Relaxed point defects in Al4SbAs3 (P-43m)

Each is one defect in a periodic cell, named by the atoms that it adds and removes. Nearby atoms may have rearranged, and its site needn't be the most stable one. Unless it was free, the lattice is the bulk crystal's, which may come from another functional.

One As vacancy (Al24As17Sb6, charge -4, atomic moments summing to 0.2 μB), relaxed in r2SCAN+rVV10:
47
Lattice="-5.7898 -5.7898 5.7898 -5.7898 5.7898 5.7898 -5.7898 0 -11.5796" pbc="T T T"
Al -7.28 -1.439 -10.062
As -8.574 0.14 -8.643
Al -7.011 2.168 -7.5
Al -9.992 -1.424 -7.317
Sb -5.874 0.135 -5.918
As -8.662 -2.886 -5.836
As -8.703 2.909 -5.759
Sb -11.495 -5.654 -5.672
Sb -11.626 -0.147 -5.679
Al -7.314 -1.435 -4.355
Al -10.066 1.468 -4.283
Al -10.343 -3.63 -4.085
Al -12.797 -2.124 -4.094
As -14.364 -0.119 -2.956
As -2.891 -0.054 -2.901
As -11.577 2.89 -2.903
As -5.838 2.893 -2.912
As -8.794 -0.124 -2.847
Al -10.363 -2.131 -1.704
Al -7.374 1.455 -1.566
Al -7.34 -4.293 -1.501
Al -4.304 -1.537 -1.504
Al -13.085 1.467 -1.521
Al -10.089 4.348 -1.526
Al -15.845 -1.432 -1.447
Sb -11.529 -0.142 -0.12
Sb -5.809 0.005 -0.01
As -8.71 2.894 -0.018
As -8.692 -2.921 0.054
Al -10.127 1.447 1.433
Al -10.099 -4.34 1.491
Al -7.286 -1.526 1.511
Al -13.165 -1.422 1.517
Al -4.238 1.494 1.492
Al -7.272 4.251 1.493
As -14.582 0.135 2.847
As -11.606 2.891 2.849
As -5.741 -2.895 2.9
As -8.684 0.01 2.887
As -5.763 2.888 2.933
Al -7.267 -4.337 4.289
Al -10.08 -1.529 4.266
Al -7.241 1.443 4.35
As -8.675 -2.92 5.727
Sb -11.559 0.004 5.784
As -8.659 2.895 5.797
Al -9.996 1.455 7.343

One Sb vacancy (Al24As18Sb5, charge +3), relaxed in r2SCAN+rVV10:
47
Lattice="-5.7898 -5.7898 5.7898 -5.7898 5.7898 5.7898 -5.7898 0 -11.5796" pbc="T T T"
As -8.686 0.038 -8.681
Al -7.266 1.49 -7.259
As -8.681 -2.902 -5.839
Sb -5.789 -0.009 -5.768
As -8.682 2.914 -5.759
Al -7.287 -1.501 -4.271
Al -10.067 1.473 -4.293
Al -9.88 -4.105 -4.111
As -11.608 -2.908 -2.91
As -8.682 -0.003 -2.899
As -2.894 -0.032 -2.885
As -11.534 2.924 -2.921
As -5.789 2.889 -2.892
Al -15.661 -1.691 -1.704
Al -7.283 -4.276 -1.512
Al -10.05 -1.504 -1.498
Al -4.344 -1.482 -1.496
Al -13.036 1.492 -1.503
Al -7.307 1.513 -1.506
Al -10.077 4.309 -1.471
As -8.685 -2.92 -0.004
Sb -11.544 0.007 -0.014
Sb -5.825 0.005 0.006
As -8.684 2.907 -0.003
Al -10.087 -4.277 1.504
Al -13.024 -1.482 1.489
Al -7.318 -1.506 1.493
Al -10.061 1.514 1.5
Al -4.33 1.49 1.493
Al -7.291 4.311 1.465
Al -1.705 -1.69 1.694
As -5.759 -2.912 2.902
As -14.474 -0.032 2.877
As -8.686 -0.004 2.893
As -11.579 2.889 2.885
As -5.833 2.922 2.909
Al -7.486 -4.107 4.105
Al -10.083 -1.5 4.265
Al -4.309 -1.488 4.301
Al -7.299 1.474 4.284
As -8.683 2.916 5.75
As -8.687 -2.901 5.828
Sb -11.581 -0.007 5.761
Sb -5.788 0.021 5.783
Al -10.1 1.49 7.249
Al -7.268 -1.485 7.268
As -8.681 0.039 8.671

One Sb vacancy (Al24As18Sb5, charge -3), relaxed in r2SCAN+rVV10:
47
Lattice="-5.7898 -5.7898 5.7898 -5.7898 5.7898 5.7898 -5.7898 0 -11.5796" pbc="T T T"
Al -7.39 1.6 -7.29
As -8.806 -3.06 -5.779
Sb -5.865 0.001 -5.808
As -8.802 3.069 -5.827
Al -10.403 -4.97 -4.61
Al -13.079 -1.552 -4.282
Al -7.382 -1.58 -4.35
Al -10.094 1.586 -4.32
As -11.549 -3.051 -3.018
As -11.609 3.069 -3.033
As -14.453 0.023 -2.914
As -8.712 -0.004 -2.932
As -2.89 -0.014 -2.895
As -5.768 2.881 -2.888
Al -10.115 -1.576 -1.586
Al -13.07 1.602 -1.609
Al -7.287 -4.333 -1.509
Al -4.275 -1.509 -1.511
Al -7.286 1.449 -1.496
Al -10.086 4.284 -1.525
Sb -11.593 0 -0.076
As -8.686 -2.908 -0.007
As -8.682 2.879 -0.004
Sb -5.77 -0.004 0.072
Al -1.19 -0.768 1.184
Al -10.082 -4.333 1.5
Al -13.091 -1.509 1.501
Al -10.078 1.453 1.492
Al -7.281 4.289 1.518
Al -7.254 -1.577 1.579
Al -4.296 1.607 1.601
As -14.478 -0.017 2.886
As -8.654 -0.003 2.925
As -2.916 0.026 2.905
As -11.602 2.882 2.879
As -5.818 -3.055 3.01
As -5.757 3.073 3.025
Al -9.988 -1.579 4.339
Al -4.286 -1.555 4.275
Al -7.272 1.591 4.312
Al -6.972 -4.962 4.605
As -8.562 -3.049 5.769
Sb -11.503 0.002 5.798
Sb -5.79 -0.004 5.783
As -8.562 3.076 5.822
Al -9.977 1.6 7.283
Al -10.394 -0.77 10.383

One Sb vacancy (Al24As18Sb5, charge +1), relaxed in r2SCAN+rVV10:
47
Lattice="-5.7898 -5.7898 5.7898 -5.7898 5.7898 5.7898 -5.7898 0 -11.5796" pbc="T T T"
As -8.641 0.025 -8.71
Al -7.311 1.543 -7.277
As -8.731 -2.949 -5.826
Sb -5.815 0.004 -5.766
As -8.733 2.963 -5.778
Al -10.21 -4.422 -4.441
Al -7.327 -1.539 -4.291
Al -10.07 1.497 -4.297
As -11.593 -2.957 -2.959
As -11.552 2.97 -2.966
As -8.682 -0.008 -2.9
As -5.789 2.889 -2.887
As -2.842 -0.007 -2.833
Al -13.076 1.547 -1.563
Al -7.308 -4.3 -1.548
Al -10.061 -1.551 -1.541
Al -4.31 -1.485 -1.498
Al -7.29 1.488 -1.482
Al -10.08 4.319 -1.499
Al -15.961 -1.369 -1.403
Sb -11.574 0 -0.073
As -8.684 -2.932 -0.005
As -8.685 2.915 -0.004
Sb -5.793 0.001 0.064
Al -1.412 -1.38 1.405
Al -10.061 -4.298 1.538
Al -7.307 -1.55 1.533
Al -13.056 -1.486 1.491
Al -10.077 1.487 1.475
Al -7.287 4.317 1.492
Al -4.29 1.547 1.556
As -14.526 -0.008 2.824
As -5.77 -2.955 2.95
As -8.686 -0.007 2.892
As -11.579 2.889 2.879
As -5.814 2.97 2.957
Al -10.043 -1.538 4.283
Al -4.269 -1.502 4.265
Al -7.295 1.497 4.288
Al -7.163 -4.413 4.425
As -8.637 -2.946 5.815
Sb -11.553 0.003 5.76
Sb -5.789 -0.004 5.785
As -8.632 2.964 5.77
Al -7.307 -1.501 7.308
Al -10.056 1.541 7.269
As -8.724 0.03 8.7

One Sb vacancy (Al24As18Sb5, charge -1), relaxed in r2SCAN+rVV10:
47
Lattice="-5.7898 -5.7898 5.7898 -5.7898 5.7898 5.7898 -5.7898 0 -11.5796" pbc="T T T"
Al -7.271 1.515 -7.379
As -8.646 -2.933 -5.878
Sb -5.785 0.001 -5.819
As -8.625 2.939 -5.833
Al -10.032 -4.768 -4.833
Al -10.06 1.571 -4.351
Al -13.055 -1.55 -4.276
Al -7.312 -1.518 -4.338
As -11.481 -3.131 -3.155
As -11.59 3.162 -3.182
As -14.413 0.027 -2.891
As -8.691 0.007 -2.934
As -5.759 2.872 -2.871
As -2.924 -0.019 -2.812
Al -12.986 1.657 -1.702
Al -10.078 -1.622 -1.641
Al -10.064 4.312 -1.586
Al -7.307 -4.317 -1.533
Al -4.369 -1.512 -1.481
Al -7.293 1.459 -1.46
Al -15.798 -1.001 -1.053
Sb -11.555 0.002 -0.161
As -8.683 -2.918 -0.005
As -8.686 2.918 -0.005
Sb -5.811 0.001 0.152
Al -1.567 -1.004 1.051
Al -10.059 -4.317 1.524
Al -12.999 -1.513 1.471
Al -10.073 1.457 1.453
Al -7.286 -1.622 1.633
Al -7.305 4.311 1.576
Al -4.381 1.658 1.693
As -14.443 -0.018 2.804
As -8.677 0.006 2.927
As -2.954 0.024 2.883
As -11.608 2.872 2.86
As -5.883 -3.132 3.147
As -5.781 3.158 3.17
Al -4.313 -1.552 4.268
Al -10.057 -1.518 4.329
Al -7.31 1.572 4.342
Al -7.338 -4.767 4.828
Sb -11.584 0 5.811
Sb -5.79 0.002 5.785
As -8.742 2.943 5.825
As -8.72 -2.929 5.87
Al -10.096 1.515 7.371

One Sb vacancy (Al24As18Sb5, charge -2, atomic moments summing to 0.4 μB), relaxed in r2SCAN+rVV10:
47
Lattice="-5.7898 -5.7898 5.7898 -5.7898 5.7898 5.7898 -5.7898 0 -11.5796" pbc="T T T"
Al -7.331 1.554 -7.334
As -8.753 -3.023 -5.819
Sb -5.831 -0.012 -5.815
As -8.709 2.997 -5.83
Al -10.275 -4.911 -4.732
Al -7.358 -1.566 -4.346
Al -13.068 -1.548 -4.281
Al -10.077 1.574 -4.33
As -11.524 -3.092 -3.087
As -11.593 3.108 -3.094
As -14.434 0.023 -2.902
As -8.7 -0.004 -2.934
As -2.908 -0.011 -2.854
As -5.766 2.877 -2.882
Al -10.1 -1.601 -1.617
Al -13.033 1.627 -1.645
Al -10.068 4.292 -1.551
Al -7.306 -4.325 -1.529
Al -4.315 -1.509 -1.491
Al -7.291 1.453 -1.48
Al -15.963 -0.925 -1.114
Sb -11.571 -0.001 -0.116
As -8.691 -2.916 -0.008
As -8.676 2.9 0.002
Sb -5.793 -0.001 0.111
Al -1.325 -0.85 1.112
Al -10.079 -4.329 1.509
Al -13.048 -1.508 1.487
Al -10.074 1.458 1.475
Al -7.287 4.31 1.548
Al -7.276 -1.598 1.604
Al -4.336 1.63 1.645
As -14.473 -0.019 2.838
As -8.665 0.007 2.93
As -2.926 0.023 2.887
As -11.603 2.878 2.874
As -5.849 -3.09 3.072
As -5.767 3.117 3.093
Al -4.293 -1.556 4.269
Al -10.029 -1.543 4.331
Al -7.289 1.588 4.332
Al -7.17 -4.819 4.714
As -8.648 -2.981 5.815
Sb -11.541 0.014 5.802
Sb -5.785 -0.002 5.78
As -8.624 3.038 5.835
Al -10.023 1.571 7.323

One Al vacancy (Al23As18Sb6, charge -3), relaxed in r2SCAN+rVV10:
47
Lattice="-5.7898 -5.7898 5.7898 -5.7898 5.7898 5.7898 -5.7898 0 -11.5796" pbc="T T T"
As -8.656 0.018 -8.705
Al -9.992 -1.515 -7.285
Al -7.254 1.588 -7.332
As -8.795 -2.977 -5.76
Sb -5.8 -0.005 -5.811
As -8.69 2.904 -5.789
Sb -11.325 -5.548 -5.551
Al -7.36 -1.545 -4.391
Al -12.97 4.389 -4.384
Al -10.084 1.51 -4.3
Al -13.053 -1.516 -4.205
As -11.535 -2.977 -2.999
As -5.827 -2.902 -2.913
As -14.485 0.018 -2.88
As -8.698 -0.019 -2.906
As -2.87 -0.006 -2.882
As -11.576 2.903 -2.908
As -5.777 2.875 -2.899
Al -7.364 -4.376 -1.571
Al -10.178 -1.544 -1.561
Al -4.3 -1.522 -1.525
Al -7.3 1.478 -1.512
Al -13.124 1.589 -1.477
Al -10.024 4.316 -1.545
Al -15.948 -1.404 -1.403
As -8.696 -2.901 -0.03
Sb -11.611 -0.006 -0.015
Sb -5.777 0 0.007
As -8.69 2.875 0.01
Al -10.07 -4.312 1.484
Al -7.294 -1.529 1.487
Al -10.109 1.482 1.492
Al -4.257 1.518 1.509
Al -7.279 4.276 1.496
Al -13.125 -1.474 1.56
As -14.571 0.024 2.802
As -5.795 -2.893 2.903
As -8.689 -0.01 2.889
As -5.776 2.91 2.91
Al -10.07 -1.526 4.303
Al -7.279 1.493 4.292
Al -7.182 -4.391 4.381
As -8.651 -2.897 5.785
Sb -11.574 0.015 5.78
Sb -5.787 -0.025 5.78
As -8.665 2.917 5.781
Al -10.064 1.516 7.302

One Al vacancy (Al23As18Sb6, charge -2, atomic moments summing to 0.5 μB), relaxed in r2SCAN+rVV10:
47
Lattice="-5.7898 -5.7898 5.7898 -5.7898 5.7898 5.7898 -5.7898 0 -11.5796" pbc="T T T"
Al -7.188 -1.397 -10.074
As -8.675 0.028 -8.676
Al -10.019 -1.521 -7.293
Al -7.263 1.565 -7.31
As -8.815 -3.014 -5.799
Sb -5.801 -0.03 -5.801
As -8.674 2.893 -5.77
Sb -11.333 -5.529 -5.543
Al -7.378 -1.58 -4.385
Al -10.082 1.492 -4.298
Al -13.07 -1.517 -4.232
As -11.579 -3.022 -3.035
As -5.819 -2.905 -2.917
As -8.698 -0.039 -2.912
As -2.847 0.004 -2.854
As -11.554 2.896 -2.895
As -5.775 2.868 -2.894
Al -7.38 -4.368 -1.6
Al -10.164 -1.588 -1.595
Al -4.297 -1.511 -1.514
Al -7.302 1.473 -1.511
Al -13.107 1.57 -1.494
Al -10.012 4.303 -1.528
Al -15.844 -1.389 -1.395
As -8.707 -2.92 -0.041
Sb -11.602 -0.034 -0.042
Sb -5.781 0.009 0.017
As -8.672 2.878 0.021
Al -10.071 -4.322 1.496
Al -7.315 -1.521 1.473
Al -10.109 1.474 1.476
Al -4.272 1.534 1.529
Al -7.265 4.292 1.51
Al -13.102 -1.488 1.557
As -14.591 -0.002 2.77
As -5.799 -2.878 2.881
As -8.689 0.002 2.888
As -5.763 2.954 2.956
Al -10.083 -1.509 4.29
Al -7.275 1.505 4.297
Al -7.2 -4.294 4.377
As -8.684 -2.876 5.792
Sb -11.588 0.028 5.762
Sb -5.791 -0.026 5.779
As -8.633 2.951 5.794
Al -10.068 1.532 7.279
As -8.681 0.033 8.673

One interstitial As atom (Al24As19Sb6, charge +1), loosely relaxed in r2SCAN+rVV10:
49
Lattice="-5.7898 -5.7898 5.7898 -5.7898 5.7898 5.7898 -5.7898 0 -11.5796" pbc="T T T"
Al -7.521 1.339 -7.207
Sb -5.786 -0.014 -5.837
As -8.81 2.846 -5.774
As -8.744 -2.889 -5.716
Al -10.125 -4.35 -4.287
Al -7.221 -1.543 -4.308
Al -10.14 1.411 -4.224
As -12.018 -3.244 -3.096
As -2.918 -0.05 -2.937
As -8.337 0.227 -2.949
As -11.624 2.842 -2.862
As -11.285 -1.056 -2.445
Al -4.269 -1.573 -1.545
Al -13.18 1.504 -1.483
Al -7.062 1.653 -1.488
Al -10.091 4.254 -1.536
Al -9.299 -1.17 -1.214
As -8.644 2.894 -0.061
Sb -5.776 -0.078 -0.039
Sb -11.678 -0.043 0.019
As -8.521 -3.019 0.079
Al -9.955 1.451 1.423
Al -10.094 -4.32 1.482
Al -13.164 -1.608 1.491
Al -4.319 1.436 1.482
Al -7.292 4.261 1.487
Al -7.197 -1.565 1.557
As -11.483 -2.799 2.815
As -11.529 2.799 2.819
As -5.793 -2.989 2.941
As -3.004 -0.124 2.894
As -14.487 -0.036 2.872
As -8.605 -0.008 2.861
As -5.8 2.852 2.867
Al -10.047 -1.448 4.216
Al -13.018 1.423 4.229
Al -7.346 -4.361 4.276
Al -4.358 -1.578 4.322
Al -7.268 1.49 4.299
Al -4.352 4.266 4.27
As -8.818 -2.974 5.67
Sb -11.566 -0.051 5.774
Sb -5.843 -0.079 5.814
As -8.7 2.846 5.783
Sb -5.849 5.735 5.798
Al -7.516 -1.579 7.181
Al -10.112 1.472 7.279
Al -7.328 4.225 7.308
As -8.763 -0.023 8.683

One interstitial As atom (Al24As19Sb6, charge +3), relaxed in r2SCAN+rVV10:
49
Lattice="-5.7898 -5.7898 5.7898 -5.7898 5.7898 5.7898 -5.7898 0 -11.5796" pbc="T T T"
As -8.692 0.005 -8.666
Al -7.282 1.497 -7.313
As -8.682 -2.917 -5.793
Sb -11.568 0.015 -5.784
Sb -5.801 0.014 -5.797
As -8.682 2.937 -5.792
Al -7.258 -1.505 -4.263
Al -10.081 1.499 -4.272
Al -10.202 -4.19 -4.204
As -11.521 2.975 -2.954
As -5.76 -2.857 -2.886
As -14.482 0.031 -2.867
As -8.675 0.009 -2.914
As -2.871 -0.014 -2.877
As -11.63 -2.819 -2.84
As -5.704 2.81 -2.817
Al -12.947 1.604 -1.59
Al -7.227 -4.237 -1.504
Al -10.031 -1.514 -1.517
Al -4.265 -1.49 -1.481
Al -7.288 1.468 -1.478
Al -10.073 4.304 -1.496
As -8.687 -2.914 -0.012
As -14.478 -0.045 -0.004
Sb -11.521 0.013 0.012
Sb -5.79 -0.026 -0.001
Sb -0.062 0.018 -0.015
As -8.691 2.893 -0.031
Al -10.04 -4.331 1.502
Al -7.314 -1.488 1.48
Al -1.546 -1.512 1.513
Al -4.289 1.466 1.478
Al -10.056 1.565 1.548
Al -7.317 4.296 1.475
Al -12.921 -1.601 1.624
As -5.874 2.808 2.815
As -5.818 -2.856 2.883
As -14.462 0.032 2.871
As -8.709 -0.012 2.876
Al -7.316 -4.22 4.236
Al -4.449 4.188 4.166
Al -10.051 -1.493 4.314
Al -4.322 -1.506 4.264
Al -7.33 1.46 4.286
As -8.677 -2.895 5.821
Sb -11.579 -0.011 5.79
As -8.681 2.875 5.801
Al -7.29 -1.49 7.286
Al -10.139 1.551 7.295

One interstitial As atom (Al24As19Sb6, charge -1), loosely relaxed in r2SCAN+rVV10:
49
Lattice="-5.7898 -5.7898 5.7898 -5.7898 5.7898 5.7898 -5.7898 0 -11.5796" pbc="T T T"
Al -7.282 1.526 -7.358
As -8.721 -2.688 -5.915
Sb -5.712 0.042 -5.898
As -8.715 2.838 -5.863
Sb -11.53 -5.743 -5.735
Al -10.253 -3.916 -4.374
Al -7.244 -1.416 -4.35
Al -10.093 1.499 -4.305
As -5.609 2.71 -2.952
As -11.704 -2.69 -2.872
As -5.606 -2.647 -2.92
As -8.669 0.032 -2.922
As -2.71 0.044 -2.912
As -11.719 2.757 -2.926
Al -7.193 -3.916 -1.539
Al -10.095 -1.396 -1.484
Al -4.152 -1.334 -1.512
Al -7.271 1.526 -1.524
Al -13.198 1.475 -1.446
Al -10.259 3.976 -1.432
As -8.674 -2.769 0.021
Sb -5.769 0.04 -0.003
Sb -11.663 -0.015 0.078
As -8.714 2.745 0.1
Al -9.904 -4.368 1.437
Al -7.271 4.282 1.421
Al -13.003 -1.795 1.485
Al -1.495 -1.486 1.496
Al -7.293 -1.415 1.526
Al -4.281 1.57 1.462
Al -10.118 1.453 1.601
As -14.04 1.052 2.287
As -2.871 0.079 2.8
As -5.775 -2.818 2.866
As -5.786 2.933 2.871
As -8.685 0.014 2.96
As -14.037 -1.013 3.485
Al -4.293 -1.351 4.171
Al -7.208 -4.218 4.308
Al -10.104 -1.514 4.252
Al -7.306 1.572 4.28
Sb -5.818 0.046 5.746
Sb -11.64 0.074 5.667
As -8.683 -2.841 5.769
As -8.688 2.954 5.784
Al -10.135 1.538 7.235
Al -7.381 -1.376 7.265
As -8.79 0.058 8.669
Al -10.096 -1.475 10.073

One interstitial As atom (Al24As19Sb6, charge -3), relaxed in r2SCAN+rVV10:
49
Lattice="-5.7898 -5.7898 5.7898 -5.7898 5.7898 5.7898 -5.7898 0 -11.5796" pbc="T T T"
Al -7.266 -1.471 -10.03
Al -7.367 1.477 -7.325
As -8.676 -2.893 -6.01
As -8.721 2.889 -5.857
Sb -11.554 -5.769 -5.769
Sb -11.548 -0.049 -5.768
Sb -5.796 -0.001 -5.788
Al -10.091 1.589 -4.307
Al -10.026 -4.269 -4.24
Al -7.312 -1.512 -4.224
As -11.831 -2.89 -2.94
As -8.687 -2.892 -2.892
As -8.684 0.262 -2.899
As -11.596 2.892 -2.89
As -2.845 -0.006 -2.838
Al -7.341 -4.273 -1.556
Al -10.059 -1.514 -1.565
Al -13.1 1.47 -1.583
Al -4.164 -1.534 -1.457
Al -7.273 1.586 -1.493
Al -10.078 4.206 -1.465
Sb -11.571 -0.003 -0.009
Sb -5.818 -0.047 -0.027
As -8.648 2.889 0.052
As -8.687 -2.894 0.219
Al -4.324 1.505 1.436
Al -13.073 -1.596 1.453
Al -10 1.479 1.523
Al -7.285 4.304 1.523
Al -10.053 -4.321 1.578
Al -7.305 -1.52 1.589
As -2.948 0.02 2.834
As -11.554 -2.897 2.887
As -5.788 -2.897 2.893
As -14.467 -0.272 2.885
As -11.327 2.899 2.931
As -5.788 2.889 2.891
As -8.631 0.025 2.951
Al -10.101 -1.466 4.236
Al -4.271 -1.523 4.198
Al -7.267 -4.272 4.29
Al -7.25 1.504 4.348
As -8.748 -2.897 5.7
Sb -11.606 0.021 5.767
As -8.62 2.893 5.87
Al -7.416 -1.532 7.24
Al -10.101 1.52 7.282
As -8.734 0 8.622
Al -10.084 -1.481 10.048

One interstitial As atom (Al24As19Sb6, charge +2, atomic moments summing to 0.5 μB), relaxed in r2SCAN+rVV10:
49
Lattice="-5.7898 -5.7898 5.7898 -5.7898 5.7898 5.7898 -5.7898 0 -11.5796" pbc="T T T"
As -8.665 0.006 -8.678
Al -7.28 1.525 -7.312
As -8.683 -2.955 -5.793
Sb -11.522 0.022 -5.822
Sb -5.848 0.02 -5.76
As -8.684 2.964 -5.79
Al -7.295 -1.524 -4.252
Al -10.085 1.525 -4.273
Al -10.132 -4.281 -4.152
As -5.794 -2.871 -2.857
As -11.619 -2.834 -2.882
As -8.701 0.009 -2.902
As -2.876 -0.004 -2.91
As -11.534 2.957 -2.911
As -5.746 2.834 -2.823
Al -13.019 1.509 -1.638
Al -10.069 -1.511 -1.51
Al -4.271 -1.469 -1.509
Al -7.304 1.47 -1.471
Al -7.26 -4.229 -1.416
Al -10.103 4.289 -1.407
As -8.709 -2.869 0.03
As -14.484 -0.075 0.002
Sb -11.552 0.005 0.028
Sb -5.788 -0.018 0
Sb -0.033 0.01 -0.028
As -8.708 2.86 0.017
Al -10.073 -4.308 1.507
Al -7.306 -1.469 1.505
Al -4.272 1.469 1.472
Al -7.307 4.282 1.478
Al -10.086 1.538 1.576
Al -13.009 -1.511 1.701
As -5.83 2.835 2.821
As -5.783 -2.871 2.853
As -8.701 -0.004 2.907
As -14.479 0.027 3.073
Al -7.283 -4.246 4.207
Al -10.06 -1.507 4.31
Al -4.284 -1.523 4.253
Al -7.296 1.484 4.279
As -8.659 -2.927 5.772
Sb -11.578 -0.019 5.79
As -8.659 2.921 5.756
Al -7.263 -1.502 7.197
Al -10.104 1.559 7.205
Al -7.298 4.278 7.297
As -8.676 0.028 8.509
Al -10.147 -1.508 9.877

One interstitial As atom (Al24As19Sb6, charge -2, atomic moments summing to 0.5 μB), relaxed in r2SCAN+rVV10:
49
Lattice="-5.7898 -5.7898 5.7898 -5.7898 5.7898 5.7898 -5.7898 0 -11.5796" pbc="T T T"
Al -7.251 -1.481 -10.031
Al -7.392 1.479 -7.302
As -8.667 -2.895 -6.044
Sb -11.567 -5.774 -5.783
Sb -11.557 -0.059 -5.777
Sb -5.792 0.017 -5.797
As -8.724 2.895 -5.805
Al -10.1 -4.174 -4.318
Al -7.235 -1.598 -4.305
Al -10.08 1.518 -4.294
As -11.86 -2.892 -2.93
As -8.688 -2.881 -2.892
As -2.85 -0.012 -2.852
As -8.684 0.101 -2.897
As -11.548 2.895 -2.894
As -5.815 2.897 -2.902
Al -13.074 1.468 -1.605
Al -7.266 -4.173 -1.477
Al -10.134 -1.6 -1.486
Al -7.283 1.517 -1.503
Al -10.059 4.271 -1.485
Al -4.152 -1.523 -1.448
Sb -5.809 -0.058 -0.019
Sb -11.574 0.017 -0.001
As -8.643 2.894 0.004
As -8.696 -2.895 0.254
Al -4.322 1.501 1.44
Al -13.095 -1.523 1.475
Al -9.975 1.48 1.503
Al -7.282 4.294 1.509
Al -10.081 -4.323 1.598
Al -7.294 -1.507 1.601
As -2.939 0.016 2.834
As -5.786 -2.905 2.894
As -14.471 -0.097 2.89
As -11.299 2.898 2.922
As -5.788 2.885 2.891
As -8.64 0.02 2.95
Al -10.117 -1.479 4.235
Al -4.28 -1.509 4.186
Al -7.276 -4.277 4.281
Al -7.253 1.501 4.343
As -8.753 -2.903 5.697
Sb -11.591 0.016 5.778
As -8.615 2.888 5.872
Al -7.427 -1.524 7.229
Al -10.09 1.513 7.291
As -8.727 -0.009 8.635
Al -10.086 -1.494 10.063

One interstitial Sb atom (Al24As18Sb7, charge +1), loosely relaxed in r2SCAN+rVV10:
49
Lattice="-5.7898 -5.7898 5.7898 -5.7898 5.7898 5.7898 -5.7898 0 -11.5796" pbc="T T T"
Al -7.327 1.467 -7.279
Sb -5.817 0.014 -5.764
As -8.728 -2.797 -5.742
As -8.707 2.571 -5.513
Al -10.136 -4.232 -4.266
Al -7.325 -1.452 -4.236
Al -10.14 1.316 -4.039
As -5.816 -2.866 -2.89
As -2.964 0.068 -2.899
As -5.886 2.911 -2.875
As -11.448 3.049 -2.874
As -11.674 -2.846 -2.849
As -8.697 -0.097 -2.723
Al -4.348 -1.424 -1.554
Al -7.298 -4.246 -1.482
Al -12.957 1.776 -1.473
Al -10.009 4.414 -1.463
Al -10.12 -1.56 -1.41
Al -7.344 1.528 -1.449
Sb -14.87 -0.351 -1.099
Sb -11.609 0.029 -0.008
Sb -5.846 -0.005 0.004
Sb -0.133 0.058 0.008
As -8.726 2.932 0.034
As -8.719 -2.926 0.053
Al -10.159 -4.246 1.527
Al -13.158 -1.467 1.498
Al -7.37 -1.47 1.511
Al -10.125 1.526 1.521
Al -4.318 1.451 1.488
Al -7.374 4.342 1.535
As -6.017 2.707 2.807
As -5.854 -2.812 2.926
As -8.826 -0.06 2.897
As -2.898 -0.009 2.871
As -14.48 0.094 2.888
Al -7.381 -4.217 4.246
Al -10.185 -1.527 4.314
Al -4.301 -1.453 4.29
Al -7.474 1.407 4.286
Al -4.807 3.434 4.721
As -8.751 2.984 5.702
As -8.753 -2.873 5.823
Sb -11.629 0.007 5.827
Sb -5.803 0.046 5.778
Al -10.222 1.696 7.187
Al -7.314 -1.47 7.258
Al -7.326 4.21 7.306
As -8.331 0.589 8.227

One interstitial Sb atom (Al24As18Sb7, charge +3), relaxed in r2SCAN+rVV10:
49
Lattice="-5.7898 -5.7898 5.7898 -5.7898 5.7898 5.7898 -5.7898 0 -11.5796" pbc="T T T"
As -8.687 0.009 -8.661
Al -7.281 1.482 -7.292
As -8.671 -2.858 -5.778
Sb -11.563 0.019 -5.771
Sb -5.778 0.017 -5.788
As -8.672 2.894 -5.779
Al -10.059 1.484 -4.267
Al -7.232 -1.484 -4.246
Al -10.262 -4.127 -4.139
As -11.472 3.019 -2.985
As -5.744 -2.853 -2.876
As -8.654 0.014 -2.894
As -2.859 -0.01 -2.875
As -11.667 -2.762 -2.78
As -5.662 2.788 -2.781
Al -12.882 1.645 -1.632
Al -7.206 -4.222 -1.48
Al -9.995 -1.504 -1.495
Al -4.254 -1.48 -1.478
Al -7.273 1.468 -1.455
Al -10.049 4.314 -1.475
As -8.663 -2.904 0.009
Sb -14.464 0.014 0.037
Sb -11.455 0.037 0.028
Sb -5.772 -0.026 0.014
Sb -0.101 0.038 -0.004
As -8.67 2.902 -0.02
Al -10.018 -4.33 1.504
Al -7.296 -1.477 1.5
Al -1.555 -1.503 1.516
Al -4.276 1.471 1.482
Al -7.304 4.303 1.48
Al -10.019 1.581 1.572
Al -12.857 -1.637 1.65
As -5.881 2.795 2.808
As -5.808 -2.853 2.894
As -8.691 -0.008 2.898
As -14.446 0.055 2.928
Al -7.322 -4.205 4.237
Al -4.47 4.175 4.153
Al -10.037 -1.481 4.332
Al -4.323 -1.485 4.269
Al -7.321 1.465 4.306
As -8.672 -2.887 5.828
Sb -11.569 -0.003 5.801
As -8.677 2.885 5.801
Al -7.298 -1.469 7.283
Al -10.133 1.565 7.289
As -8.69 0.054 8.677

One interstitial Sb atom (Al24As18Sb7, charge -1), loosely relaxed in r2SCAN+rVV10:
49
Lattice="-5.7898 -5.7898 5.7898 -5.7898 5.7898 5.7898 -5.7898 0 -11.5796" pbc="T T T"
Al -7.284 1.538 -7.373
As -8.724 -2.678 -5.903
Sb -5.68 0.058 -5.943
As -8.719 2.843 -5.878
Sb -11.586 -5.75 -5.771
Al -10.386 -3.87 -4.445
Al -7.223 -1.373 -4.371
Al -10.088 1.519 -4.302
As -11.73 -2.642 -2.87
As -5.605 -2.628 -2.925
As -2.711 0.043 -2.924
As -8.639 0.066 -2.942
As -11.732 2.758 -2.927
As -8.189 4.491 -2.245
Al -7.285 1.627 -1.562
Al -7.107 -3.878 -1.454
Al -10.038 -1.39 -1.527
Al -4.158 -1.31 -1.508
Al -13.201 1.475 -1.434
Al -10.268 3.911 -1.387
As -8.647 -2.736 0.027
Sb -11.611 -0.029 0.034
Sb -5.796 0.086 -0.038
As -8.733 2.7 0.178
Al -9.863 -4.375 1.399
Al -12.962 -1.816 1.434
Al -7.281 4.257 1.445
Al -1.514 -1.483 1.506
Al -7.289 -1.367 1.529
Al -4.291 1.565 1.458
Al -10.14 1.418 1.653
Sb -14.081 0.914 2.289
As -11.335 -3.083 2.8
As -2.878 0.086 2.802
As -5.784 -2.793 2.864
As -5.782 2.925 2.882
As -8.679 0.013 2.999
Al -4.298 -1.338 4.175
Al -7.23 -4.202 4.283
Al -10.083 -1.536 4.256
Al -7.31 1.587 4.298
Sb -11.63 0.032 5.69
As -8.676 -2.844 5.787
Sb -5.817 0.06 5.757
As -8.71 2.965 5.788
Al -10.155 1.548 7.241
Al -7.407 -1.338 7.27
As -8.814 0.081 8.683
Al -10.102 -1.47 10.072
